Relaxed structures from a DFT study of N on O's site in amorphous Ga-Zn oxide (Ga:Zn = 1:2)

They can include metastable forms and reference structures, such as a clean host or a free molecule. Learned potentials proposed many of the starting structures, and made any amorphous part.

A periodic cell (Ga24NO83Zn48, charge +1), relaxed in r2SCAN:
156
Lattice="12.5407 0 0 0 12.5407 0 0 0 12.5407" pbc="T T T"
Zn 11.139 7.154 0.045
O 11.793 0.699 0.07
O 6.869 11.598 0.081
Ga 7.204 7.804 0.168
Zn 2.092 11.172 0.265
O 0.339 10.368 0.399
O 6.808 3.091 0.512
Zn 1.034 3.897 0.497
Ga 5.489 10.477 0.545
O 8.887 1.248 0.736
O 4.562 1.499 0.912
O 9.588 6.336 0.914
Ga 10.232 4.612 0.993
O 1.908 5.63 0.98
O 9.939 10.921 1.043
Ga 11.613 11.61 0.982
Zn 7.143 4.883 1.233
Zn 2.719 1.162 1.308
Ga 3.209 6.958 1.311
Zn 8.316 11.927 1.311
O 11.955 4.432 1.605
O 12.157 7.36 1.689
Zn 0.639 8.935 1.662
Zn 12.102 1.706 1.781
O 1.42 2.493 1.925
O 7.387 7.984 2.018
O 2.518 8.47 2.022
O 8.966 3.892 2.223
O 2.45 11.944 2.209
O 5.261 10.039 2.312
Ga 8.953 2.035 2.372
Zn 5.599 2.19 2.377
O 4.725 6.745 2.356
Ga 0.268 5.868 2.525
O 12.201 12.313 2.642
O 4.207 3.641 2.69
Zn 9.195 7.301 2.664
Ga 5.757 8.32 2.863
O 6.682 4.898 3.113
Zn 4.093 11.312 3.146
O 7.319 1.749 3.182
O 10.595 1.755 3.19
Ga 2.418 3.47 3.173
O 7.996 11.447 3.264
Ga 4.911 5.187 3.416
O 1.638 5.066 3.518
O 10.001 8.841 3.5
O 0.549 9.73 3.469
Ga 1.197 11.464 3.53
O 5.108 0.308 3.822
Zn 2.394 8.915 3.889
Ga 8.249 4.524 3.965
Ga 6.935 0.158 4.071
O 9.248 5.993 4.128
Zn 11.748 8.511 4.21
Ga 9.047 10.195 4.217
Ga 11.218 0.393 4.287
O 12.26 6.607 4.308
O 2.822 10.748 4.53
O 5.396 8.411 4.651
O 2.572 2.559 4.771
O 4.206 5.437 5.046
O 10.317 11.425 4.964
O 0.387 12.376 5.053
Zn 4.189 1.312 5.17
Zn 1.389 5.97 5.207
Zn 10.736 5.899 5.331
O 8.252 3.413 5.447
O 2.283 7.747 5.422
Zn 1.352 1.366 5.623
Zn 4.264 7.246 5.657
O 8.176 9.647 5.731
O 7.376 0.572 5.826
O 5.177 2.777 5.917
O 11.51 4.228 6.035
O 10.762 1.214 6.132
Zn 3.573 3.921 6.052
O 12.247 9.098 6.131
Zn 6.272 9.386 6.083
Zn 11.937 10.982 6.214
Ga 6.91 2.38 6.253
Zn 10.021 3.014 6.269
Zn 3.384 11.166 6.328
Zn 9.228 12.532 6.271
O 3.009 0.559 6.552
O 1.862 4.823 6.775
Ga 1.43 8.621 6.819
O 10.022 6.723 6.994
O 5.279 10.9 6.959
Zn 8.659 8.206 7.053
Ga 0.257 3.97 7.304
O 0.753 2.144 7.375
O 4.042 7.129 7.541
O 2.227 10.093 7.495
Zn 11.373 8.005 7.551
O 6.817 8.241 7.625
Zn 6.945 11.6 7.762
Zn 11.695 0.984 8.002
O 0.679 7.355 7.979
O 8.81 11.845 7.964
Ga 2.397 1.37 8.124
O 6.831 2.099 8.108
Zn 2.621 6.103 8.136
O 11.778 11.503 8.079
O 9.524 3.305 8.16
Zn 9.998 5.21 8.349
O 9.982 9.068 8.495
Ga 5.458 7.544 8.62
O 3.415 2.779 8.724
Zn 4.5 10.74 8.817
Ga 10.131 10.903 8.834
O 11.945 4.57 8.879
Zn 5.188 2.209 9.07
Zn 1.295 10.829 9.054
Ga 8.247 2.579 9.206
N 1.881 0.098 9.363
Zn 0.245 6.181 9.526
O 3.419 12.288 9.462
O 4.811 9.006 9.636
O 6.357 11.295 9.632
O 5.876 6.192 9.741
O 2.16 5.503 9.847
O 11.654 1.504 9.871
O 9.305 6.131 9.86
Zn 9.599 7.951 10.111
Zn 2.651 3.689 10.345
Zn 7.589 5.574 10.428
Zn 11.59 3.377 10.503
O 7.565 3.645 10.535
O 1.744 9.625 10.52
Zn 6.559 9.574 10.525
O 8.559 1.285 10.59
O 10.057 11.327 10.591
O 5.443 1.37 10.817
Zn 7.023 0.047 10.915
Zn 0.812 1.095 10.967
Zn 10.411 0.596 11.135
Zn 3.546 9.015 11.15
Zn 0.142 9.006 11.191
Zn 3.954 0.127 11.314
O 0.939 3.189 11.276
O 0.1 6.884 11.283
O 8.158 8.717 11.335
Zn 4.908 5.858 11.362
O 10.849 8.697 11.443
O 4.206 4.031 11.522
Zn 1.87 6.276 11.625
Zn 9.548 10.042 11.94
Ga 8.379 2.638 11.988
O 10.095 3.551 12.006
O 3.561 7.199 12.016
O 2.215 0.479 12.124
Ga 5.223 2.669 12.163
O 3.922 10.824 12.157
O 6.779 6.05 12.323
O 5.747 8.854 12.273

A periodic cell (Ga24NO83Zn48, charge +1), relaxed in HSE06:
156
Lattice="12.5407 0 0 0 12.5407 0 0 0 12.5407" pbc="T T T"
O 11.794 0.676 0.072
Zn 11.147 7.159 0.057
O 6.865 11.597 0.088
Ga 7.201 7.81 0.17
Zn 2.094 11.181 0.271
O 0.346 10.359 0.408
O 6.817 3.096 0.504
Zn 1.035 3.9 0.509
Ga 5.489 10.478 0.551
O 8.881 1.252 0.742
O 4.564 1.519 0.913
O 9.6 6.331 0.93
Ga 10.23 4.61 1.005
O 1.932 5.619 0.967
O 9.939 10.921 1.03
Ga 11.614 11.593 0.984
Zn 7.142 4.884 1.226
Zn 2.723 1.165 1.305
Ga 3.21 6.953 1.309
Zn 8.319 11.925 1.313
O 11.953 4.444 1.605
O 12.181 7.36 1.689
Zn 0.663 8.934 1.675
Zn 12.109 1.675 1.782
O 1.42 2.492 1.931
O 7.371 7.984 2.018
O 2.53 8.455 2.039
O 8.973 3.889 2.238
O 2.448 11.952 2.215
O 4.725 6.741 2.35
O 5.253 10.04 2.312
Ga 8.957 2.038 2.372
Zn 5.603 2.203 2.375
Ga 0.248 5.867 2.537
O 12.195 12.295 2.642
O 4.197 3.644 2.699
Zn 9.175 7.304 2.676
Ga 5.744 8.321 2.86
O 6.675 4.886 3.104
O 10.596 1.737 3.181
O 7.323 1.752 3.175
Ga 2.411 3.475 3.174
Zn 4.096 11.326 3.152
O 7.994 11.457 3.273
Ga 4.909 5.189 3.406
O 1.626 5.067 3.51
O 9.992 8.849 3.501
O 0.558 9.73 3.477
Ga 1.197 11.463 3.529
O 5.114 0.313 3.834
Zn 2.401 8.921 3.9
Ga 8.234 4.523 3.965
Ga 6.938 0.173 4.073
O 9.223 5.992 4.135
Zn 11.744 8.514 4.2
Ga 9.041 10.201 4.218
Ga 11.214 0.388 4.286
O 12.242 6.603 4.306
O 2.822 10.756 4.528
O 5.377 8.407 4.643
O 2.567 2.563 4.767
O 4.208 5.436 5.033
O 10.312 11.428 4.962
O 0.385 12.384 5.039
Zn 4.19 1.324 5.177
Zn 1.38 5.972 5.198
Zn 10.72 5.888 5.327
O 8.242 3.421 5.447
O 2.274 7.744 5.428
Zn 1.352 1.368 5.629
Zn 4.258 7.234 5.661
O 8.169 9.641 5.72
O 7.379 0.595 5.82
O 5.178 2.782 5.927
Zn 3.571 3.926 6.034
O 11.504 4.224 6.04
O 10.757 1.213 6.125
O 12.242 9.1 6.125
Zn 6.268 9.373 6.071
Zn 11.934 10.986 6.207
Ga 6.909 2.392 6.261
Zn 10.015 3.01 6.269
Zn 3.378 11.167 6.331
Zn 9.223 12.536 6.267
O 3.006 0.565 6.553
O 1.848 4.824 6.77
Ga 1.416 8.62 6.815
O 10.02 6.723 6.987
Zn 8.65 8.196 7.044
O 5.28 10.894 6.96
Ga 0.25 3.971 7.304
O 0.752 2.146 7.379
O 4.042 7.117 7.544
Zn 11.364 8.01 7.537
O 2.214 10.089 7.481
O 6.806 8.22 7.604
Zn 6.947 11.584 7.774
O 8.81 11.828 7.95
Zn 11.697 0.978 8.002
O 0.669 7.365 7.983
Ga 2.393 1.377 8.122
O 6.833 2.123 8.112
Zn 2.606 6.106 8.126
O 11.765 11.505 8.068
O 9.518 3.305 8.159
Zn 9.994 5.211 8.347
O 9.977 9.065 8.49
Ga 5.457 7.536 8.614
O 3.413 2.771 8.731
Zn 4.521 10.739 8.82
Ga 10.128 10.896 8.822
O 11.949 4.571 8.879
Zn 5.192 2.227 9.082
Zn 1.318 10.826 9.055
Ga 8.249 2.584 9.211
N 1.925 0.091 9.359
Zn 0.256 6.178 9.531
O 3.41 12.275 9.474
O 4.821 8.999 9.633
O 6.364 11.294 9.641
O 5.877 6.192 9.735
O 2.166 5.508 9.846
O 9.296 6.14 9.845
O 11.662 1.501 9.873
Zn 9.59 7.956 10.113
Zn 2.66 3.699 10.348
Zn 7.588 5.571 10.424
Zn 11.61 3.37 10.504
O 7.578 3.644 10.54
O 1.744 9.624 10.521
Zn 6.556 9.574 10.535
O 8.563 1.291 10.59
O 10.054 11.321 10.573
O 5.443 1.373 10.822
Zn 7.022 0.051 10.925
Zn 0.827 1.094 10.958
Zn 10.419 0.583 11.125
Zn 3.549 9.019 11.144
Zn 0.149 8.991 11.201
Zn 3.957 0.123 11.317
O 0.949 3.191 11.283
O 0.11 6.888 11.285
O 8.154 8.718 11.343
Zn 4.915 5.865 11.358
O 10.85 8.686 11.44
O 4.225 4.031 11.512
Zn 1.88 6.28 11.625
Zn 9.561 10.039 11.928
Ga 8.391 2.638 11.989
O 10.095 3.553 12.02
O 3.566 7.206 12.021
O 2.22 0.48 12.125
Ga 5.233 2.672 12.162
O 3.926 10.824 12.165
O 6.784 6.061 12.323
O 5.752 8.862 12.28

A periodic cell (Ga24NO83Zn48, net moment 1 μB), relaxed in r2SCAN:
156
Lattice="12.5407 0 0 0 12.5407 0 0 0 12.5407" pbc="T T T"
Zn 11.188 7.226 0.041
O 6.975 11.534 0.04
O 11.818 0.645 0.073
Zn 2.14 11.073 0.079
Ga 7.254 7.731 0.21
O 0.369 10.335 0.404
O 6.795 3.062 0.452
Zn 0.99 3.918 0.537
O 8.897 1.241 0.603
Ga 5.592 10.471 0.574
O 9.608 6.443 0.902
O 4.522 1.443 0.956
Ga 10.174 4.691 1
O 1.894 5.616 1.024
Ga 11.665 11.567 1.009
O 9.984 10.901 1.054
Zn 2.657 1.074 1.185
Zn 7.058 4.808 1.254
Ga 3.212 6.911 1.338
Zn 8.368 11.926 1.304
O 11.9 4.484 1.604
Zn 12.094 1.706 1.733
O 12.189 7.388 1.691
Zn 0.711 8.94 1.696
O 1.406 2.446 1.881
O 7.371 7.944 2.057
O 2.57 8.434 2.073
Ga 8.905 2.057 2.242
O 8.893 3.929 2.184
O 2.443 11.906 2.16
O 5.293 10.029 2.33
O 4.726 6.68 2.365
Zn 5.451 2.087 2.503
Ga 0.241 5.881 2.55
O 12.231 12.308 2.636
Zn 9.207 7.335 2.678
O 4.127 3.585 2.751
Ga 5.723 8.279 2.859
O 10.562 1.731 2.965
O 7.298 1.713 3.085
O 6.614 4.85 3.132
Zn 4.09 11.324 3.098
Ga 2.334 3.374 3.221
O 7.976 11.434 3.232
Ga 4.848 5.134 3.451
O 10.006 8.852 3.538
O 0.59 9.743 3.488
Ga 1.223 11.493 3.549
O 1.534 4.97 3.567
O 5.089 0.336 3.827
Zn 2.414 8.914 3.943
Ga 8.208 4.534 3.951
Ga 6.942 0.163 4.051
O 9.23 5.991 4.103
Ga 11.196 0.438 4.189
Zn 11.766 8.576 4.248
Ga 9.052 10.229 4.225
O 12.257 6.66 4.31
O 2.861 10.759 4.529
O 5.315 8.353 4.634
O 2.492 2.453 4.815
O 10.317 11.446 4.907
O 0.394 12.399 5.037
O 4.112 5.405 5.063
Zn 1.345 5.954 5.235
Zn 4.106 1.222 5.252
Zn 10.707 5.99 5.326
O 8.174 3.443 5.422
O 2.241 7.746 5.484
O 10.66 1.362 5.741
Zn 4.213 7.206 5.698
O 8.153 9.68 5.726
O 7.345 0.59 5.799
Zn 1.272 1.346 5.881
O 5.101 2.739 5.901
Zn 3.467 3.85 6.015
Zn 6.268 9.31 6.009
O 11.457 4.361 6.085
Ga 6.854 2.394 6.221
Zn 10.009 3.074 6.202
O 12.257 9.176 6.166
Zn 11.916 11.069 6.186
Zn 9.335 0.118 6.272
Zn 3.401 11.09 6.354
O 2.957 0.463 6.66
O 1.81 4.801 6.806
O 5.339 10.852 6.849
Ga 1.407 8.645 6.892
O 10.021 6.825 6.985
Zn 8.641 8.248 7.041
Ga 0.172 3.96 7.354
O 0.566 2.176 7.45
O 6.782 8.091 7.5
O 4.025 7.074 7.584
Zn 11.331 8.136 7.592
O 2.309 10.042 7.591
Zn 6.951 11.684 7.567
O 11.489 11.678 7.939
O 8.744 12.029 7.917
O 6.811 2.125 8.07
O 9.464 3.397 8.059
O 0.601 7.453 8.074
Zn 2.658 5.985 8.164
Zn 9.993 5.268 8.289
Zn 11.999 0.91 8.442
Ga 2.671 0.878 8.464
O 9.881 9.168 8.497
Ga 5.499 7.439 8.609
Zn 4.821 10.585 8.757
Ga 9.982 11.023 8.823
O 3.396 2.523 8.908
O 11.894 4.641 8.923
Zn 5.255 2.248 9.141
Ga 8.27 2.587 9.126
Zn 1.87 10.871 9.321
O 3.722 12.047 9.283
N 1.172 0.149 9.389
Zn 0.263 6.207 9.545
O 6.617 11.155 9.551
O 5.884 6.083 9.73
O 4.974 8.9 9.671
O 9.334 6.172 9.839
O 2.155 5.406 9.861
O 11.333 1.676 10.057
Zn 9.654 7.985 10.09
Zn 2.588 3.561 10.383
O 7.541 3.671 10.434
Zn 7.637 5.584 10.407
O 8.479 1.322 10.527
Zn 11.485 3.513 10.553
Zn 6.715 9.522 10.561
O 9.882 11.377 10.601
O 5.488 1.293 10.841
O 1.985 9.639 10.8
Zn 7.087 12.511 10.84
Zn 0.602 1.125 11.09
Zn 4.012 0.007 11.152
Zn 0.281 8.984 11.207
Zn 10.25 0.614 11.279
O 0.862 3.191 11.334
O 0.191 6.912 11.316
Zn 3.812 8.916 11.269
Zn 4.952 5.72 11.369
O 8.243 8.641 11.419
O 10.952 8.742 11.362
O 4.184 3.931 11.539
Zn 1.932 6.202 11.632
O 2.245 0.414 11.939
Ga 8.316 2.685 11.895
Zn 9.613 10.028 11.941
O 9.996 3.655 12.015
O 3.635 7.085 12.054
Ga 5.194 2.56 12.197
O 4.053 10.835 12.175
O 6.803 5.995 12.332
O 5.801 8.819 12.309

A periodic cell (Ga24NO83Zn48, net moment 1 μB), relaxed in HSE06:
156
Lattice="12.5407 0 0 0 12.5407 0 0 0 12.5407" pbc="T T T"
Zn 2.126 11.076 0.039
O 6.965 11.536 0.05
O 11.818 0.627 0.079
Zn 11.198 7.225 0.055
Ga 7.242 7.743 0.208
O 6.804 3.068 0.444
O 0.367 10.325 0.413
O 8.893 1.245 0.612
Zn 0.994 3.916 0.555
Ga 5.583 10.475 0.576
O 9.625 6.433 0.921
O 4.519 1.465 0.958
Ga 10.175 4.685 1.015
O 1.924 5.6 1.005
O 9.981 10.903 1.041
Ga 11.663 11.554 1.013
Zn 2.659 1.066 1.181
Zn 7.062 4.81 1.247
Ga 3.214 6.905 1.334
Zn 8.366 11.923 1.307
O 11.899 4.489 1.612
Zn 12.1 1.676 1.743
O 12.225 7.383 1.687
Zn 0.736 8.94 1.707
O 1.406 2.442 1.89
O 7.355 7.949 2.052
O 2.583 8.418 2.085
Ga 8.908 2.058 2.246
O 8.899 3.924 2.199
O 2.438 11.915 2.173
O 5.283 10.031 2.327
O 4.726 6.679 2.361
Zn 5.448 2.085 2.509
Ga 0.222 5.878 2.565
O 12.221 12.292 2.64
Zn 9.184 7.336 2.688
O 4.121 3.587 2.764
Ga 5.711 8.283 2.856
O 10.561 1.715 2.966
O 7.301 1.712 3.083
O 6.609 4.846 3.124
Zn 4.086 11.335 3.103
Ga 2.33 3.378 3.221
O 7.975 11.442 3.245
Ga 4.848 5.136 3.441
O 10.001 8.857 3.531
O 0.598 9.743 3.493
Ga 1.221 11.492 3.549
O 1.531 4.975 3.557
O 5.093 0.342 3.833
Zn 2.419 8.919 3.95
Ga 8.193 4.533 3.953
Ga 6.943 0.173 4.054
O 9.205 5.99 4.111
Ga 11.191 0.431 4.193
Zn 11.764 8.579 4.238
Ga 9.05 10.229 4.224
O 12.24 6.654 4.309
O 2.861 10.762 4.53
O 5.307 8.351 4.628
O 2.489 2.461 4.814
O 10.314 11.442 4.906
O 0.391 12.405 5.029
O 4.118 5.405 5.052
Zn 1.339 5.957 5.227
Zn 4.107 1.238 5.255
Zn 10.689 5.979 5.323
O 8.164 3.447 5.423
O 2.236 7.743 5.487
O 10.644 1.354 5.737
Zn 4.211 7.197 5.698
O 8.155 9.665 5.713
O 7.34 0.603 5.799
Zn 1.276 1.346 5.881
O 5.103 2.743 5.915
Zn 3.468 3.857 6
Zn 6.273 9.3 6.002
O 11.448 4.357 6.088
Ga 6.852 2.401 6.231
Zn 10.004 3.068 6.203
O 12.257 9.181 6.16
Zn 11.914 11.078 6.189
Zn 9.318 0.108 6.257
Zn 3.406 11.087 6.354
O 2.96 0.463 6.658
O 1.799 4.804 6.802
Ga 1.397 8.644 6.885
O 5.347 10.844 6.851
O 10.024 6.825 6.98
Zn 8.637 8.24 7.04
O 0.553 2.181 7.44
Ga 0.165 3.961 7.35
O 6.778 8.076 7.491
O 4.032 7.062 7.584
Zn 11.328 8.139 7.577
O 2.305 10.035 7.577
Zn 6.954 11.681 7.585
O 11.502 11.679 7.948
O 8.754 12.007 7.903
O 6.812 2.141 8.077
O 9.463 3.391 8.062
O 0.598 7.466 8.078
Zn 2.652 5.983 8.154
Zn 9.993 5.267 8.288
Zn 11.977 0.93 8.434
Ga 2.689 0.873 8.459
O 9.886 9.165 8.495
Ga 5.5 7.433 8.603
Zn 4.833 10.582 8.756
Ga 9.994 11.017 8.814
O 3.399 2.512 8.914
O 11.899 4.642 8.922
Ga 8.27 2.591 9.132
Zn 5.261 2.272 9.161
Zn 1.882 10.86 9.304
O 3.723 12.039 9.277
N 1.193 0.15 9.39
Zn 0.277 6.206 9.544
O 6.617 11.163 9.559
O 5.886 6.082 9.723
O 4.981 8.894 9.665
O 9.322 6.181 9.822
O 2.163 5.41 9.858
O 11.341 1.676 10.066
Zn 9.643 7.99 10.095
Zn 2.595 3.567 10.384
O 7.552 3.668 10.439
Zn 7.635 5.58 10.405
O 8.482 1.328 10.531
Zn 11.499 3.511 10.559
Zn 6.708 9.528 10.565
O 9.89 11.373 10.587
O 5.485 1.297 10.848
O 1.979 9.654 10.806
Zn 7.083 12.518 10.854
Zn 4.007 0.008 11.145
Zn 0.595 1.137 11.096
Zn 0.28 8.974 11.216
Zn 10.254 0.605 11.274
O 0.868 3.201 11.343
O 0.202 6.918 11.312
Zn 3.813 8.922 11.263
Zn 4.956 5.728 11.365
O 8.234 8.647 11.422
O 10.947 8.727 11.368
O 4.205 3.929 11.523
Zn 1.94 6.205 11.63
O 2.244 0.417 11.935
Ga 8.327 2.686 11.899
Zn 9.622 10.027 11.929
O 9.996 3.659 12.028
O 3.639 7.094 12.054
Ga 5.203 2.564 12.2
O 4.053 10.839 12.173
O 6.806 6.008 12.333
O 5.799 8.832 12.308

A periodic cell (Ga24NO83Zn48, charge -1), relaxed in r2SCAN:
156
Lattice="12.5407 0 0 0 12.5407 0 0 0 12.5407" pbc="T T T"
Zn 11.186 7.18 0.026
O 6.924 11.505 0.122
Ga 7.248 7.734 0.188
Zn 2.185 11.104 0.272
O 6.8 3.091 0.413
O 0.387 10.38 0.381
Zn 0.996 3.912 0.492
Ga 5.544 10.425 0.604
O 8.87 1.245 0.729
O 9.611 6.404 0.891
Ga 11.66 11.623 0.928
O 4.588 1.462 1.048
Ga 10.198 4.657 1.006
O 1.886 5.622 1
O 9.983 10.953 0.995
Zn 7.089 4.815 1.229
Zn 2.736 1.124 1.306
Ga 3.197 6.938 1.32
Zn 8.352 11.949 1.331
O 11.932 4.48 1.604
Zn 12.095 1.745 1.672
O 12.19 7.384 1.67
Zn 0.655 8.967 1.674
O 1.426 2.482 1.893
O 7.367 7.946 2.041
O 2.519 8.45 2.049
O 8.895 3.954 2.203
O 2.504 11.914 2.218
Ga 8.918 2.088 2.329
O 4.688 6.729 2.391
O 5.252 10.011 2.364
Ga 0.283 5.888 2.523
Zn 5.489 2.13 2.58
Zn 9.21 7.343 2.645
O 12.257 12.353 2.552
O 4.148 3.614 2.775
Ga 5.746 8.285 2.902
O 10.619 1.789 2.959
O 6.608 4.912 3.095
O 7.307 1.736 3.151
Zn 4.139 11.339 3.219
Ga 2.357 3.395 3.253
O 7.964 11.444 3.256
Ga 4.847 5.178 3.454
O 10.031 8.875 3.454
O 0.576 9.773 3.471
Ga 1.226 11.514 3.536
O 1.596 5.018 3.556
O 5.111 0.36 3.929
Ga 8.181 4.584 3.947
Zn 2.397 8.928 3.927
Ga 6.974 0.186 4.121
O 9.207 6.039 4.1
Ga 11.202 0.458 4.158
Zn 11.761 8.572 4.221
Ga 9.07 10.226 4.198
O 12.277 6.668 4.28
O 2.845 10.752 4.571
O 5.382 8.375 4.684
O 2.564 2.481 4.845
O 10.359 11.431 4.841
O 0.404 12.442 4.986
O 4.184 5.417 5.102
Zn 1.36 5.982 5.231
O 8.152 3.435 5.348
Zn 10.714 5.986 5.282
Zn 4.18 1.254 5.393
O 2.272 7.768 5.48
O 10.6 1.357 5.685
Zn 4.25 7.234 5.721
O 8.195 9.597 5.67
O 7.388 0.6 5.854
Zn 1.302 1.365 5.886
O 11.473 4.35 5.978
O 5.167 2.741 6.139
Zn 10.007 3.083 6.132
Zn 3.527 3.876 6.074
O 12.27 9.137 6.142
Zn 6.306 9.412 6.075
Zn 11.974 11.038 6.107
Zn 9.454 0.026 6.37
Ga 6.965 2.405 6.36
Zn 3.373 11.121 6.405
O 2.941 0.49 6.712
O 1.816 4.825 6.787
Ga 1.425 8.656 6.897
O 5.338 10.934 6.873
O 10.028 6.793 6.952
Zn 8.645 8.206 7.015
Ga 0.155 3.981 7.287
O 0.527 2.218 7.388
O 6.787 8.1 7.518
O 4.019 7.075 7.604
Zn 11.353 8.077 7.561
O 2.238 10.091 7.613
Zn 6.849 12.008 7.693
O 9.17 3.5 7.833
O 11.361 11.709 7.752
O 8.704 11.931 7.944
O 0.642 7.39 8.038
O 6.962 1.84 8.18
Zn 2.58 6.051 8.158
Zn 9.901 5.238 8.25
Ga 2.589 0.894 8.538
Zn 11.993 0.9 8.452
O 9.912 9.094 8.483
Ga 5.512 7.409 8.616
Zn 4.789 10.575 8.753
Ga 10.01 10.95 8.761
O 3.46 2.5 8.932
O 11.833 4.613 8.861
Zn 5.328 2.148 9.112
Ga 8.62 2.378 9.18
O 3.667 12.022 9.288
N 1.039 0.259 9.393
Zn 1.751 10.976 9.377
Zn 0.199 6.15 9.534
O 10.659 1.877 9.604
O 6.535 11.193 9.607
O 5.89 6.022 9.715
O 4.972 8.877 9.665
O 2.118 5.377 9.85
O 9.318 6.154 9.825
Zn 9.64 7.959 10.097
Zn 2.612 3.554 10.351
O 7.783 3.557 10.393
Zn 7.641 5.458 10.374
Zn 11.467 3.415 10.503
O 10.15 11.305 10.535
Zn 6.683 9.531 10.558
O 8.426 1.146 10.688
O 1.937 9.566 10.689
O 5.414 1.291 10.889
Zn 6.952 12.494 10.958
Zn 10.311 0.59 11.097
Zn 0.786 1.048 11.136
Zn 3.962 12.503 11.14
Zn 3.742 8.922 11.212
Zn 0.249 8.986 11.171
O 0.803 3.128 11.291
O 0.162 6.871 11.289
Zn 4.954 5.718 11.371
O 8.236 8.673 11.405
O 10.939 8.708 11.386
O 4.143 3.944 11.603
Zn 1.923 6.218 11.601
Ga 8.349 2.602 11.944
Zn 9.624 10.049 11.899
O 3.624 7.089 12.035
O 2.33 0.42 12.104
O 10.066 3.559 12.072
Ga 5.171 2.564 12.236
O 4.009 10.771 12.181
O 6.813 5.994 12.301
O 5.787 8.8 12.307
O 11.807 0.703 12.482

A periodic cell (Ga24NO83Zn48, charge -1), relaxed in HSE06:
156
Lattice="12.5407 0 0 0 12.5407 0 0 0 12.5407" pbc="T T T"
Zn 11.194 7.184 0.039
O 6.918 11.505 0.125
Ga 7.238 7.745 0.187
Zn 2.183 11.112 0.264
O 6.809 3.097 0.407
O 0.39 10.372 0.391
Zn 0.999 3.91 0.509
Ga 5.54 10.428 0.603
O 8.861 1.246 0.736
O 9.628 6.394 0.91
Ga 11.662 11.611 0.928
Ga 10.2 4.651 1.023
O 1.906 5.613 0.988
O 9.984 10.954 0.985
O 4.59 1.484 1.051
Zn 7.096 4.817 1.224
Zn 2.743 1.124 1.305
Ga 3.198 6.933 1.319
Zn 8.352 11.943 1.331
O 11.933 4.486 1.611
Zn 12.102 1.715 1.677
O 12.219 7.382 1.667
Zn 0.679 8.965 1.686
O 1.428 2.478 1.903
O 7.352 7.949 2.036
O 2.534 8.437 2.064
O 8.902 3.947 2.22
O 2.498 11.919 2.221
Ga 8.921 2.086 2.33
O 4.69 6.724 2.384
O 5.247 10.014 2.36
Ga 0.268 5.887 2.533
Zn 5.491 2.132 2.586
O 12.251 12.337 2.553
Zn 9.187 7.339 2.658
O 4.14 3.616 2.787
Ga 5.733 8.287 2.895
O 10.618 1.769 2.952
O 6.604 4.899 3.09
O 7.314 1.739 3.155
Zn 4.136 11.348 3.219
Ga 2.352 3.402 3.255
O 7.965 11.452 3.267
Ga 4.848 5.178 3.444
O 1.59 5.022 3.549
O 10.023 8.874 3.453
O 0.583 9.773 3.477
Ga 1.224 11.513 3.535
O 5.115 0.365 3.932
Zn 2.402 8.935 3.937
Ga 8.166 4.575 3.952
Ga 6.975 0.195 4.123
O 9.181 6.031 4.107
Ga 11.197 0.45 4.159
Zn 11.759 8.575 4.213
Ga 9.066 10.224 4.197
O 12.26 6.663 4.278
O 2.844 10.761 4.568
O 5.363 8.371 4.673
O 2.56 2.49 4.843
O 10.356 11.425 4.837
O 0.4 12.446 4.976
O 4.189 5.414 5.09
Zn 1.35 5.985 5.224
Zn 10.696 5.976 5.277
Zn 4.178 1.267 5.393
O 8.139 3.441 5.362
O 2.265 7.766 5.485
O 10.579 1.349 5.673
Zn 4.245 7.222 5.721
O 8.189 9.585 5.656
O 7.376 0.605 5.856
Zn 1.305 1.365 5.885
O 11.463 4.35 5.984
O 5.167 2.745 6.143
Zn 10.005 3.075 6.136
Zn 3.526 3.882 6.06
O 12.271 9.143 6.138
Zn 6.304 9.39 6.064
Zn 11.966 11.046 6.108
Zn 9.435 0.018 6.353
Ga 6.96 2.407 6.368
Zn 3.37 11.122 6.406
O 2.944 0.494 6.712
O 1.803 4.83 6.783
O 10.03 6.798 6.944
Ga 1.416 8.658 6.893
O 5.337 10.915 6.873
Zn 8.639 8.203 7.013
Ga 0.147 3.983 7.286
O 0.511 2.224 7.371
O 6.782 8.08 7.506
Zn 11.35 8.082 7.546
O 4.024 7.062 7.604
O 2.233 10.087 7.603
Zn 6.851 11.98 7.69
O 9.189 3.498 7.844
O 11.365 11.706 7.759
O 8.702 11.895 7.919
O 0.641 7.402 8.042
Zn 2.568 6.056 8.148
O 6.968 1.866 8.184
Zn 9.909 5.244 8.248
Ga 2.599 0.892 8.539
Zn 12.002 0.901 8.454
O 9.915 9.092 8.48
Ga 5.511 7.402 8.611
Zn 4.796 10.57 8.754
Ga 10.011 10.945 8.751
O 3.464 2.492 8.939
O 11.844 4.618 8.864
Zn 5.337 2.162 9.129
Ga 8.62 2.395 9.188
O 3.673 12.02 9.282
N 1.052 0.269 9.393
Zn 1.753 10.981 9.364
Zn 0.215 6.151 9.537
O 10.668 1.876 9.616
O 6.533 11.199 9.61
O 5.892 6.023 9.712
O 4.978 8.87 9.661
O 2.13 5.385 9.849
O 9.31 6.165 9.811
Zn 9.63 7.966 10.1
Zn 2.623 3.562 10.351
O 7.794 3.563 10.403
Zn 7.643 5.462 10.37
Zn 11.479 3.411 10.504
O 10.135 11.302 10.522
Zn 6.675 9.536 10.563
O 8.43 1.158 10.689
O 1.931 9.582 10.689
O 5.417 1.293 10.897
Zn 6.958 12.501 10.962
Zn 10.312 0.582 11.09
Zn 0.798 1.054 11.139
Zn 3.962 12.502 11.133
Zn 3.737 8.929 11.203
Zn 0.252 8.976 11.177
O 0.811 3.135 11.3
O 0.174 6.88 11.289
Zn 4.959 5.726 11.37
O 8.228 8.678 11.408
O 10.936 8.698 11.389
O 4.162 3.944 11.596
Zn 1.931 6.22 11.601
Ga 8.359 2.605 11.948
Zn 9.633 10.045 11.892
O 3.627 7.099 12.039
O 2.338 0.424 12.107
O 10.065 3.561 12.088
Ga 5.182 2.568 12.238
O 4.011 10.774 12.181
O 6.817 6.007 12.305
O 5.787 8.81 12.307
O 11.812 0.684 12.484
